Relaxed structures: P63mc MoN(11-20) on P-3m1 CaMg2As2(0001)

2 cells of MoN(11-20) on 7 of CaMg2As2(0001), with [0001] along [5-4-10]; the film is strained by +1.7% and +0.0% in the plane and −0.5% along its normal. The learned potential PET-MAD placed the film on the substrate, for up to three pairs of terminations. DFT then relaxed up to 6 Å on each side of the interface, with the rest of the substrate held and the rest of the film rigid, and the same atoms of each slab alone.

The interface (42 As, 21 Ca, 42 Mg, 80 Mo and 80 N atoms), relaxed in r2SCAN+rVV10:
265
Lattice="-2.1677 11.2638 0 -8.6709 -7.5092 0 0 0 48" pbc="T T F"
Mg -8.674 -2.499 7.153
Mg -4.338 -2.499 7.153
Mg -6.506 1.256 7.153
Mg -2.171 1.256 7.153
Mg -8.674 5.011 7.153
Mg -4.338 5.011 7.153
Mg -2.171 8.765 7.153
As -8.673 -5.003 7.772
As -6.505 -1.248 7.772
As -2.17 -1.248 7.772
As -8.673 2.506 7.772
As -4.337 2.506 7.772
As -6.505 6.261 7.772
As -2.17 6.261 7.772
Ca -8.667 -7.505 9.606
Ca -6.5 -3.75 9.606
Ca -8.667 0.004 9.606
Ca -4.332 0.004 9.606
Ca -6.5 3.759 9.606
Ca -2.164 3.759 9.606
Ca -4.332 7.513 9.606
As -8.671 -2.504 11.354
As -4.335 -2.504 11.354
As -6.503 1.251 11.354
As -2.167 1.251 11.354
As -8.671 5.006 11.354
As -4.335 5.006 11.354
As -2.167 8.76 11.354
Mg -8.671 -5.006 12.172
Mg -6.503 -1.251 12.172
Mg -2.168 -1.251 12.172
Mg -8.671 2.503 12.172
Mg -4.335 2.503 12.172
Mg -6.503 6.258 12.172
Mg -2.168 6.258 12.172
Mg -8.671 -2.503 14.074
Mg -4.335 -2.503 14.074
Mg -6.503 1.252 14.074
Mg -2.168 1.252 14.074
Mg -8.671 5.006 14.074
Mg -4.335 5.006 14.074
Mg -2.168 8.761 14.074
As -8.671 -5.006 14.893
As -6.503 -1.251 14.893
As -2.168 -1.251 14.893
As -8.671 2.503 14.893
As -4.335 2.503 14.893
As -6.503 6.258 14.893
As -2.168 6.258 14.893
Ca -6.503 -3.755 16.673
Ca -8.671 0 16.673
Ca -4.335 0 16.673
Ca 0 0 16.673
Ca -6.503 3.755 16.673
Ca -2.168 3.755 16.673
Ca -4.335 7.509 16.673
As -8.671 -2.503 18.453
As -4.335 -2.503 18.453
As -6.503 1.252 18.453
As -2.168 1.252 18.453
As -8.671 5.006 18.453
As -4.335 5.006 18.453
As -2.168 8.761 18.453
Mg -8.671 -5.006 19.271
Mg -6.503 -1.251 19.271
Mg -2.168 -1.251 19.271
Mg -8.671 2.503 19.271
Mg -4.335 2.503 19.271
Mg -6.503 6.258 19.271
Mg -2.168 6.258 19.271
Mg -8.671 -2.503 21.174
Mg -4.335 -2.503 21.174
Mg -6.503 1.252 21.174
Mg -2.168 1.252 21.174
Mg -8.671 5.006 21.174
Mg -4.335 5.006 21.174
Mg -2.168 8.761 21.174
As -8.68 2.472 21.943
As -8.689 -4.98 21.951
As -2.191 -1.281 22.022
As -6.511 -1.23 22.014
As -4.331 2.489 21.994
As -2.163 6.246 22.035
As -6.455 6.283 21.973
Ca -0.033 0.007 23.515
Ca -6.384 -3.671 23.726
Ca -2.201 3.699 23.734
Ca -6.437 3.783 23.71
Ca -4.372 -0.027 23.819
Ca -8.741 0.025 23.853
Ca -4.269 7.394 23.957
As -8.62 5.029 24.892
As -2.228 1.16 25.482
As -6.845 1.631 25.584
As -4.137 5.015 25.739
Mg -8.56 -5.373 25.901
As -8.108 -2.824 25.892
As -4.446 -2.317 25.944
As -2.122 8.373 25.895
Mg -9.136 2.928 26.146
Mg -1.984 -1.376 26.286
Mg -6.619 -0.734 26.34
Mg -4.427 2.416 26.371
Mg -6.939 6.217 26.638
Mg -1.72 4.959 26.853
N -6.194 -4.768 28.23
N -9.309 3.237 28.187
N -5.11 6.996 28.246
Mo -3.087 6.99 28.227
Mo -6.051 -2.736 28.301
N -9.571 -1.039 28.269
N -1.913 -0.963 28.267
N -6.125 -0.516 28.296
Mo -9.334 1.026 28.319
Mo -1.691 1.059 28.252
N -5.076 2.743 28.264
Mo -7.221 3.135 28.316
N -1.756 3.344 28.27
Mo -4.945 4.834 28.308
Mo -8.405 -4.359 28.404
Mo -4.066 -0.629 28.364
Mo -8.751 4.835 29.425
Mo -7.824 -0.629 29.494
N -3.335 0.969 29.538
N -7.662 1.52 29.537
Mo -3.463 3.159 29.501
Mo -4.473 8.632 29.498
N -8.765 -5.973 29.563
N -7.671 -2.756 29.615
N -4.431 -2.238 29.581
Mo -5.532 1.124 29.597
N -6.591 4.681 29.561
N -3.299 5.357 29.596
Mo -6.711 6.852 29.625
N -2.282 8.451 29.564
Mo -2.379 10.623 29.574
Mo -1.183 4.889 29.682
N -6.213 -4.832 30.984
Mo -8.344 -4.378 30.994
Mo -6.053 -2.641 31.007
N -1.858 -1.06 30.978
N -9.402 -1.001 31.012
Mo -4.01 -0.62 30.973
N -6.197 -0.457 30.991
Mo -9.3 1.105 30.964
Mo -1.714 1.108 31.028
N -5.042 2.734 30.986
Mo -7.273 3.139 30.995
N -1.848 3.298 31.011
N -9.386 3.353 30.963
Mo -4.953 4.854 30.979
Mo -2.937 6.912 31.003
N -5.053 7.097 31.001
Mo -5.487 1.109 32.333
Mo -6.732 6.901 32.347
Mo -2.388 10.663 32.334
N -8.713 -5.931 32.425
N -7.679 -2.819 32.429
N -4.384 -2.163 32.411
N -3.353 0.926 32.416
N -7.685 1.565 32.418
N -6.558 4.708 32.412
Mo -8.737 4.846 32.447
Mo -1.149 4.869 32.353
N -3.343 5.313 32.424
N -2.215 8.48 32.412
Mo -7.811 -0.579 32.456
Mo -3.475 3.169 32.459
Mo -4.405 8.608 32.453
N -6.168 -4.777 33.835
Mo -5.99 -2.634 33.771
N -9.465 -1.055 33.827
N -1.833 -1.022 33.835
N -6.152 -0.421 33.82
Mo -1.655 1.121 33.771
N -5.13 2.699 33.827
Mo -7.257 3.189 33.775
N -9.445 3.294 33.834
N -1.817 3.334 33.82
Mo -2.921 6.944 33.775
N -5.11 7.048 33.834
Mo -8.333 -4.305 33.884
Mo -3.998 -0.551 33.884
Mo -9.257 1.116 33.885
Mo -4.921 4.871 33.885
Mo -7.822 -0.585 35.209
Mo -3.487 3.17 35.209
Mo -8.775 4.827 35.204
Mo -4.439 8.582 35.204
N -8.776 -5.967 35.252
N -7.638 -2.767 35.254
N -4.441 -2.212 35.252
N -3.303 0.988 35.254
Mo -5.483 1.089 35.297
N -7.615 1.589 35.253
N -6.624 4.679 35.256
Mo -1.147 4.844 35.297
N -3.279 5.344 35.253
Mo -6.784 6.908 35.303
N -2.288 8.434 35.256
Mo -2.448 10.662 35.303
Mo -8.344 -4.326 36.646
Mo -4.009 -0.571 36.646
Mo -9.264 1.123 36.64
Mo -4.929 4.877 36.64
N -6.2 -4.81 36.687
N -1.865 -1.055 36.687
N -9.408 -1.028 36.673
N -6.181 -0.437 36.675
N -5.072 2.727 36.673
N -9.408 3.341 36.68
N -1.846 3.318 36.675
N -5.073 7.096 36.68
Mo -6.022 -2.631 36.758
Mo -1.687 1.124 36.758
Mo -7.25 3.173 36.759
Mo -2.915 6.928 36.759
Mo -5.515 1.115 38.049
Mo -1.179 4.869 38.049
N -8.73 -5.925 38.115
N -7.7 -2.832 38.103
N -4.394 -2.17 38.115
Mo -7.819 -0.604 38.074
N -3.365 0.923 38.103
N -7.699 1.539 38.098
Mo -3.483 3.151 38.074
N -6.567 4.714 38.112
Mo -8.752 4.864 38.091
N -3.364 5.294 38.098
Mo -6.726 6.907 38.062
N -2.232 8.469 38.112
Mo -4.416 8.619 38.091
Mo -2.391 10.661 38.062
N -6.178 -4.763 39.524
Mo -6.075 -2.594 39.509
N -9.434 -1.005 39.505
N -1.842 -1.008 39.524
N -6.123 -0.429 39.5
Mo -1.74 1.16 39.509
N -5.098 2.75 39.505
Mo -7.221 3.119 39.495
N -9.39 3.315 39.527
N -1.788 3.325 39.5
Mo -2.885 6.873 39.495
N -5.055 7.07 39.527
Mo -8.313 -4.42 39.745
Mo -3.978 -0.665 39.745
Mo -9.348 1.16 39.744
Mo -5.013 4.914 39.744
Mo -7.757 -0.621 40.686
Mo -5.509 1.161 40.699
Mo -3.422 3.134 40.686
Mo -8.707 4.906 40.709
Mo -1.173 4.915 40.699
Mo -6.684 6.948 40.718
Mo -4.372 8.66 40.709
Mo -2.348 10.703 40.718
N -8.699 -6.073 40.895
N -7.804 -2.738 40.9
N -4.364 -2.318 40.895
N -3.469 1.017 40.9
N -7.608 1.421 40.896
N -6.705 4.767 40.891
N -3.273 5.175 40.896
N -2.369 8.521 40.891

The strained slab of P63mc MoN(11-20) alone (80 Mo and 80 N atoms), relaxed in r2SCAN+rVV10:
160
Lattice="-2.1677 11.2638 0 -8.6709 -7.5092 0 0 0 25.92" pbc="T T F"
N -6.272 -4.741 6.661
N -9.498 -0.969 6.68
N -1.937 -0.986 6.661
N -6.093 -0.558 6.668
N -5.163 2.785 6.68
N -9.335 3.211 6.664
N -1.758 3.197 6.668
N -5 6.966 6.664
Mo -8.456 -4.388 6.821
Mo -6.049 -2.798 6.807
Mo -4.121 -0.634 6.821
Mo -9.313 0.999 6.795
Mo -1.714 0.957 6.807
Mo -7.373 3.143 6.79
Mo -4.978 4.754 6.795
Mo -3.037 6.898 6.79
Mo -7.771 -0.668 7.841
Mo -3.436 3.087 7.841
Mo -8.793 4.872 7.854
Mo -4.457 8.626 7.854
N -8.726 -5.997 7.982
N -7.675 -2.793 7.968
N -4.391 -2.242 7.982
N -3.339 0.962 7.968
Mo -5.547 1.135 7.956
N -7.623 1.523 7.969
N -6.614 4.7 7.989
Mo -1.212 4.889 7.956
N -3.287 5.278 7.969
Mo -6.696 6.821 7.984
N -2.278 8.454 7.989
Mo -2.361 10.576 7.984
N -6.2 -4.846 9.405
Mo -8.354 -4.375 9.383
Mo -6.041 -2.66 9.424
N -1.864 -1.091 9.405
N -9.387 -1.048 9.406
Mo -4.018 -0.62 9.383
N -6.195 -0.46 9.401
Mo -9.276 1.075 9.373
Mo -1.705 1.095 9.424
N -5.052 2.707 9.406
Mo -7.264 3.138 9.413
N -9.396 3.321 9.412
N -1.859 3.295 9.401
Mo -4.941 4.83 9.373
Mo -2.928 6.893 9.413
N -5.061 7.075 9.412
N -8.726 -5.931 10.822
N -7.676 -2.849 10.834
N -4.39 -2.176 10.822
N -3.34 0.906 10.834
Mo -5.48 1.092 10.768
N -7.684 1.54 10.836
N -6.545 4.689 10.823
Mo -1.145 4.847 10.768
N -3.349 5.295 10.836
Mo -6.726 6.895 10.767
N -2.21 8.444 10.823
Mo -2.391 10.649 10.767
Mo -7.805 -0.608 10.878
Mo -3.47 3.147 10.878
Mo -8.734 4.83 10.87
Mo -4.399 8.585 10.87
Mo -5.989 -2.654 12.189
N -9.464 -1.076 12.245
N -6.152 -0.441 12.238
Mo -1.654 1.1 12.189
N -5.129 2.679 12.245
Mo -7.256 3.169 12.193
N -1.816 3.314 12.238
Mo -2.92 6.923 12.193
N -6.168 -4.797 12.252
Mo -8.332 -4.326 12.302
N -1.832 -1.043 12.252
Mo -3.997 -0.571 12.302
Mo -9.256 1.096 12.303
N -9.444 3.274 12.252
Mo -4.92 4.851 12.303
N -5.109 7.028 12.252
Mo -7.821 -0.605 13.627
Mo -3.486 3.15 13.627
Mo -8.774 4.807 13.622
Mo -4.438 8.561 13.622
N -8.775 -5.987 13.67
N -7.637 -2.787 13.671
N -4.44 -2.232 13.67
N -3.301 0.967 13.671
Mo -5.482 1.069 13.716
N -7.614 1.569 13.671
N -6.623 4.659 13.674
Mo -1.146 4.824 13.716
N -3.278 5.323 13.671
Mo -6.783 6.888 13.721
N -2.287 8.413 13.674
Mo -2.447 10.642 13.721
N -6.199 -4.83 15.105
Mo -8.343 -4.346 15.064
N -1.864 -1.076 15.105
N -9.407 -1.048 15.091
Mo -4.008 -0.591 15.064
N -6.18 -0.457 15.093
Mo -9.263 1.102 15.058
N -5.071 2.707 15.091
N -9.407 3.321 15.098
N -1.845 3.298 15.093
Mo -4.928 4.857 15.058
N -5.072 7.075 15.098
Mo -6.021 -2.651 15.176
Mo -1.686 1.103 15.176
Mo -7.249 3.153 15.177
Mo -2.914 6.908 15.177
N -8.729 -5.945 16.533
N -7.699 -2.852 16.521
N -4.393 -2.19 16.533
Mo -7.818 -0.624 16.492
N -3.364 0.903 16.521
Mo -5.514 1.095 16.467
N -7.698 1.519 16.516
Mo -3.482 3.13 16.492
N -6.566 4.694 16.53
Mo -8.751 4.844 16.509
Mo -1.178 4.849 16.467
N -3.363 5.274 16.516
Mo -6.725 6.886 16.48
N -2.231 8.449 16.53
Mo -4.415 8.598 16.509
Mo -2.39 10.641 16.48
N -6.177 -4.783 17.942
Mo -6.074 -2.615 17.927
N -9.433 -1.025 17.923
N -1.841 -1.028 17.942
N -6.122 -0.45 17.918
Mo -1.739 1.14 17.927
N -5.097 2.73 17.923
Mo -7.22 3.098 17.913
N -9.389 3.295 17.945
N -1.787 3.305 17.918
Mo -2.884 6.853 17.913
N -5.054 7.05 17.945
Mo -8.312 -4.44 18.163
Mo -3.977 -0.686 18.163
Mo -9.347 1.139 18.162
Mo -5.012 4.894 18.162
Mo -7.756 -0.641 19.104
Mo -5.508 1.141 19.117
Mo -3.421 3.113 19.104
Mo -8.706 4.885 19.127
Mo -1.172 4.895 19.117
Mo -6.683 6.928 19.136
Mo -4.371 8.64 19.127
Mo -2.347 10.683 19.136
N -8.698 -6.093 19.313
N -7.803 -2.758 19.318
N -4.363 -2.338 19.313
N -3.468 0.997 19.318
N -7.607 1.401 19.314
N -6.704 4.746 19.309
N -3.272 5.155 19.314
N -2.368 8.501 19.309

The interface (42 As, 21 Ca, 42 Mg, 80 Mo and 80 N atoms), relaxed in r2SCAN+rVV10:
265
Lattice="-2.1677 11.2638 0 -8.6709 -7.5092 0 0 0 48" pbc="T T F"
Mg -8.674 -2.499 7.15
Mg -4.338 -2.499 7.15
Mg -6.506 1.256 7.15
Mg -2.171 1.256 7.15
Mg -8.674 5.011 7.15
Mg -4.338 5.011 7.15
Mg -2.171 8.765 7.15
As -8.673 -5.003 7.769
As -6.505 -1.248 7.769
As -2.17 -1.248 7.769
As -8.673 2.506 7.769
As -4.337 2.506 7.769
As -6.505 6.261 7.769
As -2.17 6.261 7.769
Ca -8.667 -7.505 9.604
Ca -6.5 -3.75 9.604
Ca -8.667 0.004 9.604
Ca -4.332 0.004 9.604
Ca -6.5 3.759 9.604
Ca -2.164 3.759 9.604
Ca -4.332 7.513 9.604
As -8.671 -2.504 11.351
As -4.335 -2.504 11.351
As -6.503 1.251 11.351
As -2.167 1.251 11.351
As -8.671 5.006 11.351
As -4.335 5.006 11.351
As -2.167 8.76 11.351
Mg -8.671 -5.006 12.17
Mg -6.503 -1.251 12.17
Mg -2.168 -1.251 12.17
Mg -8.671 2.503 12.17
Mg -4.335 2.503 12.17
Mg -6.503 6.258 12.17
Mg -2.168 6.258 12.17
Mg -8.671 -2.503 14.072
Mg -4.335 -2.503 14.072
Mg -6.503 1.252 14.072
Mg -2.168 1.252 14.072
Mg -8.671 5.006 14.072
Mg -4.335 5.006 14.072
Mg -2.168 8.761 14.072
As -8.671 -5.006 14.89
As -6.503 -1.251 14.89
As -2.168 -1.251 14.89
As -8.671 2.503 14.89
As -4.335 2.503 14.89
As -6.503 6.258 14.89
As -2.168 6.258 14.89
Ca -6.503 -3.755 16.67
Ca -8.671 0 16.67
Ca -4.335 0 16.67
Ca 0 0 16.67
Ca -6.503 3.755 16.67
Ca -2.168 3.755 16.67
Ca -4.335 7.509 16.67
As -8.671 -2.503 18.45
As -4.335 -2.503 18.45
As -6.503 1.252 18.45
As -2.168 1.252 18.45
As -8.671 5.006 18.45
As -4.335 5.006 18.45
As -2.168 8.761 18.45
Mg -8.671 -5.006 19.269
Mg -6.503 -1.251 19.269
Mg -2.168 -1.251 19.269
Mg -8.671 2.503 19.269
Mg -4.335 2.503 19.269
Mg -6.503 6.258 19.269
Mg -2.168 6.258 19.269
Mg -8.671 -2.503 21.171
Mg -4.335 -2.503 21.171
Mg -6.503 1.252 21.171
Mg -2.168 1.252 21.171
Mg -8.671 5.006 21.171
Mg -4.335 5.006 21.171
Mg -2.168 8.761 21.171
As -2.19 -1.225 21.939
As -8.637 2.509 21.948
As -8.686 -4.971 22.019
As -6.479 -1.256 22.013
As -4.346 2.506 22.032
As -2.168 6.205 21.972
As -6.519 6.267 21.987
Ca -8.645 -7.48 23.509
Ca -8.646 -0.143 23.723
Ca -6.525 3.827 23.727
Ca -4.345 7.456 23.712
Ca -6.524 -3.715 23.803
Ca -4.279 0.058 23.858
Ca -2.303 3.761 23.962
As -2.151 8.72 24.875
As -8.703 5.129 25.495
As -3.812 -2.352 25.614
As -4.439 4.909 25.674
As -7.02 0.952 25.864
As -2.534 1.392 25.908
Mg -9.014 2.601 25.89
As -8.458 -2.515 25.953
Mg -1.529 -1.062 26.155
Mg -8.875 -5.12 26.291
Mg -6.004 -1.408 26.338
Mg -6.512 6.421 26.344
Mg -1.999 6.691 26.625
Mg -5.645 2.799 26.84
N -9.693 0.195 28.226
N -3.37 10.159 28.193
N -8.541 -5.415 28.266
N -6.047 -1.991 28.287
Mo -8.002 -0.943 28.319
Mo -3.126 0.007 28.305
N -4.781 1.244 28.268
Mo -3.251 2.869 28.289
N -7.061 3.561 28.272
Mo -9.06 4.629 28.27
N -2.229 4.6 28.267
Mo -4.191 5.565 28.276
N -5.919 6.744 28.255
Mo -4.509 8.391 28.318
Mo -7.166 -3.707 28.352
Mo -8.215 1.902 28.383
Mo -2.279 8.863 29.416
N -6.156 -5.137 29.534
N -3.52 -1.671 29.548
Mo -5.3 -0.469 29.498
N -9.461 3 29.536
Mo -1.11 3.264 29.494
Mo -6.364 5.133 29.496
Mo -4.924 -3.327 29.606
N -8.382 -2.622 29.572
N -7.223 0.473 29.624
Mo -0.437 0.456 29.571
N -2.362 1.417 29.573
N -4.542 3.904 29.591
Mo -1.549 6.093 29.622
N -3.484 7.056 29.552
Mo -6.008 2.284 29.681
Mo -4.478 8.44 30.948
N -8.662 -5.422 30.976
Mo -7.208 -3.778 31.015
N -5.98 -1.963 30.995
Mo -7.935 -0.996 30.968
Mo -3.053 -0.062 31.019
N -9.76 0.235 30.979
N -4.826 1.089 31.019
Mo -8.287 1.851 31.017
Mo -3.368 2.797 30.953
N -7.059 3.655 31.007
N -2.153 4.525 30.994
Mo -9.015 4.634 30.963
Mo -4.149 5.566 31.027
N -5.936 6.714 30.992
N -3.23 10.151 30.958
Mo -4.97 -3.359 32.332
Mo -0.404 0.431 32.322
Mo -1.487 6.076 32.332
N -6.184 -5.184 32.406
N -8.366 -2.633 32.414
N -3.468 -1.74 32.407
Mo -5.272 -0.496 32.447
N -7.273 0.449 32.42
N -2.397 1.436 32.424
Mo -6.051 2.272 32.358
N -9.453 3.006 32.42
N -4.556 3.891 32.414
N -3.489 7.078 32.422
Mo -1.175 3.207 32.467
Mo -6.367 5.13 32.453
Mo -2.263 8.838 32.455
N -8.656 -5.482 33.826
Mo -7.164 -3.839 33.778
N -5.961 -2.05 33.83
Mo -3.085 -0.088 33.783
N -9.74 0.15 33.826
N -4.864 1.179 33.827
Mo -8.248 1.793 33.778
N -7.045 3.582 33.83
N -2.187 4.613 33.828
Mo -4.169 5.544 33.783
N -5.948 6.811 33.827
N -3.271 10.244 33.828
Mo -7.971 -1.074 33.877
Mo -3.365 2.775 33.872
Mo -9.055 4.558 33.877
Mo -4.449 8.407 33.872
N -6.186 -5.13 35.245
Mo -5.272 -0.465 35.196
N -7.27 0.502 35.245
Mo -1.193 3.227 35.2
Mo -6.356 5.167 35.196
Mo -2.277 8.859 35.2
Mo -4.996 -3.329 35.309
N -8.376 -2.685 35.253
N -3.505 -1.69 35.26
Mo -0.398 0.459 35.31
N -2.378 1.385 35.259
Mo -6.08 2.303 35.309
N -9.46 2.947 35.253
N -4.589 3.942 35.26
Mo -1.482 6.091 35.31
N -3.462 7.016 35.259
Mo -7.959 -1.036 36.649
Mo -3.378 2.761 36.646
Mo -9.043 4.596 36.649
Mo -4.462 8.393 36.646
N -8.663 -5.425 36.673
Mo -7.176 -3.805 36.746
N -5.972 -1.982 36.68
N -9.747 0.207 36.673
N -4.859 1.094 36.678
Mo -8.26 1.826 36.746
N -7.056 3.649 36.68
N -2.163 4.532 36.674
N -5.943 6.726 36.678
N -3.247 10.164 36.674
Mo -3.062 -0.097 36.756
Mo -4.146 5.535 36.756
Mo -0.426 0.45 38.042
Mo -1.51 6.082 38.042
N -6.184 -5.173 38.113
Mo -4.959 -3.354 38.055
N -8.373 -2.617 38.098
N -3.479 -1.728 38.115
Mo -5.29 -0.499 38.093
N -7.268 0.459 38.113
N -2.405 1.462 38.1
Mo -6.043 2.278 38.055
N -9.457 3.015 38.098
Mo -1.175 3.225 38.075
N -4.563 3.904 38.115
Mo -6.374 5.133 38.093
N -3.489 7.093 38.1
Mo -2.259 8.857 38.075
N -8.621 -5.477 39.498
Mo -7.24 -3.801 39.505
N -5.982 -2.039 39.52
Mo -3.008 -0.076 39.5
N -9.705 0.155 39.498
N -4.835 1.111 39.522
Mo -8.323 1.831 39.505
N -7.066 3.593 39.52
N -2.192 4.533 39.505
Mo -4.092 5.556 39.5
N -5.919 6.743 39.522
N -3.276 10.165 39.505
Mo -7.873 -0.981 39.749
Mo -3.462 2.777 39.734
Mo -8.957 4.651 39.749
Mo -4.546 8.408 39.734
Mo -4.947 -3.41 40.714
Mo -5.28 -0.557 40.706
Mo -0.466 0.418 40.698
Mo -6.031 2.222 40.714
Mo -1.102 3.215 40.682
Mo -6.364 5.075 40.706
Mo -1.55 6.05 40.698
Mo -2.186 8.847 40.682
N -6.071 -5.079 40.891
N -8.516 -2.619 40.901
N -3.619 -1.697 40.889
N -7.155 0.553 40.891
N -2.255 1.505 40.9
N -9.6 3.013 40.901
N -4.702 3.935 40.889
N -3.339 7.137 40.9

The strained slab of P63mc MoN(11-20) alone (80 Mo and 80 N atoms), relaxed in r2SCAN+rVV10:
160
Lattice="-2.1677 11.2638 0 -8.6709 -7.5092 0 0 0 25.92" pbc="T T F"
N -8.529 -5.373 6.66
N -6.083 -1.977 6.655
N -9.613 0.259 6.66
N -4.736 1.177 6.66
N -7.167 3.655 6.655
N -2.28 4.563 6.675
N -5.82 6.809 6.66
N -3.364 10.195 6.675
Mo -7.115 -3.64 6.804
Mo -8.017 -0.9 6.816
Mo -3.147 0.019 6.788
Mo -8.199 1.992 6.804
Mo -3.352 2.904 6.791
Mo -9.101 4.732 6.816
Mo -4.231 5.651 6.788
Mo -4.436 8.535 6.791
Mo -5.339 -0.464 7.84
Mo -1.108 3.26 7.829
Mo -6.423 5.167 7.84
Mo -2.192 8.892 7.829
N -6.148 -5.104 7.976
Mo -4.895 -3.291 7.987
N -8.391 -2.636 7.964
N -3.521 -1.673 7.985
N -7.232 0.528 7.976
Mo -0.477 0.469 7.963
N -2.347 1.451 7.968
Mo -5.979 2.34 7.987
N -9.475 2.996 7.964
N -4.604 3.959 7.985
Mo -1.561 6.101 7.963
N -3.431 7.083 7.968
N -8.668 -5.381 9.396
Mo -7.187 -3.755 9.416
N -5.96 -1.936 9.399
Mo -7.941 -0.976 9.38
Mo -3.069 -0.045 9.406
N -9.752 0.251 9.396
N -4.853 1.126 9.407
Mo -8.271 1.877 9.416
Mo -3.371 2.822 9.372
N -7.044 3.696 9.399
N -2.146 4.556 9.402
Mo -9.024 4.656 9.38
Mo -4.153 5.587 9.406
N -5.937 6.758 9.407
Mo -4.455 8.453 9.372
N -3.23 10.188 9.402
N -6.193 -5.152 10.818
Mo -4.969 -3.331 10.755
N -8.354 -2.598 10.826
N -3.459 -1.698 10.822
N -7.277 0.479 10.818
Mo -0.396 0.462 10.75
N -2.406 1.47 10.831
Mo -6.053 2.301 10.755
N -9.438 3.034 10.826
N -4.543 3.934 10.822
Mo -1.48 6.094 10.75
N -3.49 7.101 10.831
Mo -5.268 -0.465 10.87
Mo -1.168 3.237 10.877
Mo -6.352 5.167 10.87
Mo -2.252 8.868 10.877
N -8.652 -5.45 12.242
Mo -7.16 -3.806 12.194
N -5.956 -2.017 12.246
Mo -3.081 -0.055 12.2
N -9.736 0.182 12.242
N -4.859 1.211 12.243
Mo -8.244 1.826 12.194
N -7.04 3.614 12.246
N -2.183 4.645 12.244
Mo -4.165 5.577 12.2
N -5.943 6.843 12.243
N -3.266 10.277 12.244
Mo -7.966 -1.042 12.293
Mo -3.361 2.808 12.288
Mo -9.05 4.59 12.293
Mo -4.445 8.44 12.288
Mo -5.267 -0.432 13.613
Mo -1.189 3.26 13.617
Mo -6.351 5.2 13.613
Mo -2.273 8.892 13.617
N -6.182 -5.098 13.661
Mo -4.992 -3.297 13.726
N -8.372 -2.652 13.669
N -3.501 -1.658 13.676
N -7.265 0.534 13.661
Mo -0.394 0.492 13.726
N -2.374 1.417 13.676
Mo -6.075 2.335 13.726
N -9.456 2.98 13.669
N -4.585 3.974 13.676
Mo -1.478 6.124 13.726
N -3.458 7.049 13.676
N -8.658 -5.393 15.089
N -5.968 -1.95 15.096
Mo -7.954 -1.003 15.065
N -9.742 0.239 15.089
N -4.855 1.127 15.094
Mo -3.374 2.793 15.063
N -7.051 3.682 15.096
Mo -9.038 4.629 15.065
N -2.158 4.564 15.09
N -5.939 6.759 15.094
Mo -4.458 8.425 15.063
N -3.242 10.196 15.09
Mo -7.171 -3.773 15.162
Mo -3.058 -0.064 15.173
Mo -8.255 1.859 15.162
Mo -4.141 5.568 15.173
N -6.18 -5.14 16.53
Mo -4.955 -3.321 16.472
N -8.369 -2.584 16.515
N -3.474 -1.695 16.531
Mo -5.286 -0.466 16.509
N -7.264 0.492 16.53
Mo -0.421 0.482 16.459
N -2.4 1.494 16.517
Mo -6.039 2.311 16.472
N -9.453 3.048 16.515
Mo -1.17 3.257 16.491
N -4.558 3.937 16.531
Mo -6.37 5.166 16.509
Mo -1.505 6.114 16.459
N -3.484 7.126 16.517
Mo -2.254 8.889 16.491
N -8.616 -5.444 17.915
Mo -7.235 -3.768 17.921
N -5.977 -2.007 17.936
Mo -3.003 -0.044 17.916
N -9.7 0.188 17.915
N -4.83 1.144 17.938
Mo -8.319 1.863 17.921
N -7.061 3.625 17.936
N -2.187 4.566 17.922
Mo -4.087 5.588 17.916
N -5.914 6.776 17.938
N -3.271 10.197 17.922
Mo -7.869 -0.948 18.165
Mo -3.458 2.809 18.15
Mo -8.953 4.684 18.165
Mo -4.542 8.441 18.15
Mo -4.943 -3.377 19.13
Mo -5.275 -0.525 19.122
Mo -0.461 0.451 19.115
Mo -6.027 2.254 19.13
Mo -1.098 3.247 19.099
Mo -6.359 5.107 19.122
Mo -1.545 6.083 19.115
Mo -2.182 8.879 19.099
N -6.067 -5.047 19.308
N -8.511 -2.587 19.317
N -3.614 -1.665 19.305
N -7.15 0.585 19.308
N -2.251 1.537 19.316
N -9.595 3.045 19.317
N -4.698 3.967 19.305
N -3.335 7.169 19.316
